Relaxed structures: amorphous Ti83Al17 oxide

A learned potential made each cell by melting and quenching, and DFT then relaxed it at 0 K.

A cell of the glass, with its volume free (Al6O67Ti29), relaxed in r2SCAN+rVV10:
102
Lattice="10.5403 0 0 0 10.5403 0 0 0 10.5403" pbc="T T T"
O 2.652 4.345 0.089
O 9.98 9.073 0.144
Al 7.67 1.05 0.206
O 6.428 8.386 0.38
Ti 0.258 0.091 0.485
O 9.132 6.487 0.565
O 3.712 6.855 0.607
Ti 5.519 6.664 0.733
O 6.033 0.621 0.817
O 1.035 2.14 0.82
O 5.504 3.164 0.774
Ti 1.947 5.789 0.989
Ti 9.793 3.192 1.075
O 9.138 1.118 1.249
O 3.96 9.53 1.188
O 3.497 1.556 1.623
O 0.423 4.95 1.576
O 1.678 7.733 1.897
O 8.604 4.206 1.989
Al 3.456 8.027 1.989
Ti 5.907 9.549 1.963
Ti 5.3 2.102 2.162
O 5.826 5.575 2.171
O 0.996 10.433 2.292
Ti 9.382 5.804 2.446
O 7.674 9.712 2.383
Ti 1.825 1.697 2.524
O 5.206 7.868 2.479
O 2.901 5.499 2.61
O 10.414 2.376 2.921
O 7.077 1.952 2.98
O 7.923 6.959 2.984
O 10.051 7.929 3.134
O 5.128 0.101 3.302
Ti 8.924 1.37 3.347
Ti 1.07 8.791 3.254
O 2.336 3.05 3.591
O 4.986 3.312 3.555
Ti 6.215 6.466 3.706
O 3.075 8.5 3.739
Ti 8.392 8.712 3.721
Ti 3.433 4.558 3.985
O 10.041 5.252 4.068
O 9.418 10.373 4.124
O 2.537 0.607 4.251
Ti 6.757 3.257 4.468
O 7.007 5.014 4.526
O 6.599 8.422 4.511
O 4.485 6.239 4.65
O 8.62 2.713 4.743
Ti 4.061 10.124 4.692
O 1.174 8.231 5.23
Ti 9.935 3.942 5.287
O 2.266 5.443 5.26
Ti 3.021 7.23 5.306
Ti 2.352 2.045 5.528
O 0.748 2.783 5.615
O 3.555 3.393 5.82
O 8.73 8.334 5.772
O 4.731 0.601 5.979
O 6.277 2.736 6.082
O 4.004 8.644 6.082
Al 7.001 8.273 6.213
Ti 10.379 8.527 6.449
O 6.589 6.648 6.613
O 7.818 0.573 6.733
O 9.765 4.883 6.836
O 2.242 0.935 6.966
Ti 3.031 4.731 7.032
Ti 6.203 1.2 7.057
O 2.797 6.633 7.271
O 10.442 10.145 7.269
O 6.189 9.339 7.366
O 9.266 2.391 7.666
O 4.673 4.788 7.843
O 0.102 7.494 7.912
Al 4.356 8.907 7.851
Al 9.122 0.66 7.982
O 1.819 3.928 8.039
Ti 6.028 5.936 8.122
O 2.481 8.983 8.208
Ti 9.236 3.975 8.309
Ti 1.6 0.157 8.42
O 7.48 4.566 8.404
Al 1.792 7.375 8.483
O 5.996 2.11 8.702
O 5.213 7.561 8.76
O 8.122 7.816 8.83
O 4.679 10.161 9.132
Ti 6.808 8.941 9.192
O 7.933 0.021 9.327
O 0.019 0.869 9.283
O 2.76 1.636 9.353
Ti 1.737 3.134 9.733
Ti 6.445 3.514 9.744
O 10.385 3.79 9.851
Ti 9.769 7.477 9.865
O 1.15 6.756 9.995
O 6.037 5.417 10.078
O 8.036 2.768 10.354
O 1.947 10.181 10.356
Ti 3.764 0.339 10.524

A cell of the glass, with its volume free (Al6O67Ti29), relaxed in r2SCAN+rVV10:
102
Lattice="10.4027 0 0 0 10.4027 0 0 0 10.4027" pbc="T T T"
O 8.379 4.519 0.011
O 1.539 6.866 0.341
O 1.088 4.047 0.393
O 9.439 0.15 0.631
O 3.895 0.35 0.761
O 9.159 7.369 0.774
O 3.607 3.603 0.858
Al 3.007 9.203 0.945
Ti 6.004 8.074 0.992
O 6.665 1.709 1.112
Ti 7.318 3.485 1.104
Ti 3.051 1.875 1.321
O 6.569 9.768 1.383
O 4.228 8.04 1.539
O 1.304 9.281 1.577
Ti 0.327 7.245 1.652
O 1.234 1.758 1.872
Ti 0.115 0.282 2.103
O 8.935 3.124 2.157
Ti 0.374 3.822 2.169
O 6.331 4.424 2.279
O 0.116 5.567 2.32
O 6.6 7.416 2.534
Al 6.949 0.606 2.667
O 4.173 2.195 2.743
Ti 4.07 4.205 2.664
O 2.295 4.412 3.025
O 8.689 0.221 3.114
O 4.556 5.933 3.053
Al 3.903 7.6 3.253
O 10.277 8.092 3.391
O 3.198 9.44 3.352
Ti 6.607 5.865 3.467
O 2.2 7.12 3.507
O 6.977 2.151 3.643
O 8.412 5.991 3.673
O 0.589 0.155 3.933
O 5.634 0.187 3.906
Al 8.614 2.811 4.003
O 0.03 3.32 4.03
Ti 1.552 8.939 4.124
Al 5.268 2.022 4.346
Al 1.953 5.537 4.437
O 4.661 3.753 4.513
Ti 9.319 7.105 4.703
O 4.758 7.983 4.79
Ti 9.168 10.252 4.941
O 8.105 8.569 4.975
Ti 4.229 10.048 5.005
O 7.996 3.975 5.2
O 3.751 1.329 5.283
O 6.312 5.848 5.306
O 0.538 6.14 5.332
O 9.283 1.654 5.364
O 1.947 3.895 5.546
O 3.368 5.799 5.574
O 2.488 9.139 5.683
O 0.003 9.126 5.845
Ti 0.437 2.798 5.863
Ti 3.715 4.019 6.119
O 5.886 2.386 6.153
Ti 4.936 6.787 6.151
Ti 6.857 4.109 6.499
O 9.003 6.869 6.59
O 5.252 10.073 6.737
O 7.912 10.313 6.713
O 1.36 1.596 6.889
Ti 7.852 8.367 6.964
O 10.083 4.006 7.075
O 5.083 4.937 7.214
Ti 0.295 5.896 7.244
Ti 1.242 9.305 7.234
O 6.173 7.779 7.258
Ti 6.516 1.105 7.376
O 7.632 2.773 7.721
O 3.817 7.408 7.663
O 3.362 3.264 7.823
O 1.145 7.578 7.832
O 2.908 10.103 7.878
Ti 2.838 1.533 8.055
O 7.372 5.174 8.102
Ti 4.492 9.024 8.182
O 1.745 5.234 8.319
O 0.164 10.132 8.429
O 4.984 1.193 8.718
Ti 8.889 3.863 8.675
O 8.387 8.221 8.744
O 9.725 5.726 8.828
O 7.361 0.598 9.126
Ti 5.646 5.224 9.13
Ti 2.495 6.897 9.174
Ti 9.249 0.563 9.333
O 9.623 2.323 9.333
O 2.335 2.019 9.728
Ti 2.468 4.002 9.671
O 3.801 5.562 9.656
Ti 8.391 6.67 9.689
O 3.079 8.587 9.691
O 5.577 9.103 9.666
O 5.97 3.784 9.997
Ti 5.869 0.524 10.244
O 6.497 6.621 10.19

A cell of the glass, with its volume free (Al6O67Ti29), relaxed in r2SCAN+rVV10:
102
Lattice="10.5428 0 0 0 10.5428 0 0 0 10.5428" pbc="T T T"
O 6.563 3.848 0.319
O 4.014 2.594 0.404
O 1.262 5.553 0.726
O 2.032 0.466 0.911
Ti 6.158 2.062 0.913
O 4.095 8.497 0.913
O 10.003 8.845 1.014
Ti 7.821 5.373 1.053
O 9.504 4.734 1.189
Al 2.389 9.112 1.18
O 10.38 2.172 1.324
Ti 10.427 6.875 1.294
O 6.676 9.285 1.426
O 8.493 7.078 1.478
O 7.701 1.863 1.646
Ti 0.711 3.903 1.602
Ti 5.014 4.806 1.626
O 4.991 0.748 1.825
O 1.494 7.803 2.042
Ti 8.318 8.969 2.006
Ti 3.27 1.399 2.106
Al 5.044 9.505 2.138
O 2.357 3.203 2.283
O 6.509 5.609 2.278
O 9.091 0.169 2.62
Ti 9.183 2.124 2.75
O 5.477 3.202 2.679
O 3.924 5.623 2.687
O 3.177 9.874 2.677
O 10.401 6.289 3.117
O 10.519 3.636 3.346
O 7.989 3.549 3.523
Ti 1.356 7.201 3.802
O 8.305 8.686 3.755
O 2.885 1.474 3.925
O 5.189 9.238 3.932
Ti 2.433 3.238 4.217
Ti 9.129 4.856 4.311
O 1.295 9.131 4.33
O 1.951 5.374 4.372
O 3.273 7.521 4.354
Ti 8.758 10.313 4.449
O 9.842 1.478 4.512
Ti 6.113 3.748 4.472
Al 3.866 5.741 4.512
Ti 3.26 9.339 4.536
O 8.261 6.415 4.594
O 4.027 3.835 4.66
O 7.13 0.417 4.789
O 5.676 5.561 4.896
O 0.572 7.139 5.609
Ti 5.981 9.79 5.574
O 7.708 4.338 5.742
O 5.918 2.578 5.943
O 1.552 3.133 5.892
O 10.147 4.681 5.892
O 4.197 10.373 5.902
Ti 0.229 1.853 6.049
Ti 7.1 6.389 5.995
O 9.496 9.791 6.044
O 6.545 8.163 6.144
Ti 0.571 9.04 6.126
Ti 1.255 5.516 6.216
O 3.32 5.721 6.331
O 1.291 0.398 6.466
O 2.496 8.807 6.626
O 9.481 2.345 7.15
Ti 8.792 4.071 7.326
O 6.508 0.223 7.398
Ti 2.987 0.26 7.439
O 8.45 6.2 7.353
Ti 5.987 2.132 7.652
O 5.831 5.796 7.726
O 4.182 1.621 7.911
Ti 4.063 5.487 7.932
O 1.304 6.309 7.909
O 0.372 8.686 7.983
O 7.289 3.47 8.259
Ti 2.21 8.218 8.391
O 4.891 3.712 8.613
O 2.586 4.417 8.676
O 10.023 4.412 8.704
O 1.964 1.45 8.817
O 3.321 9.714 8.76
Al 8.611 6.949 8.915
O 3.583 7.063 8.873
Ti 6.858 9.954 9.042
O 8.423 8.741 9.118
Ti 3.282 2.788 9.29
Al 6.287 4.736 9.261
O 5.798 8.616 9.287
Ti 0.903 5.163 9.406
O 10.099 0.365 9.684
Ti 10.247 9.104 9.733
O 6.417 1.04 9.838
O 7.546 5.911 9.818
O 10.141 6.838 9.841
Al 4.744 7.513 10.156
O 1.571 8.674 10.151
O 1.311 3.277 10.336
Ti 0.844 1.43 10.358
O 5.022 5.778 10.435
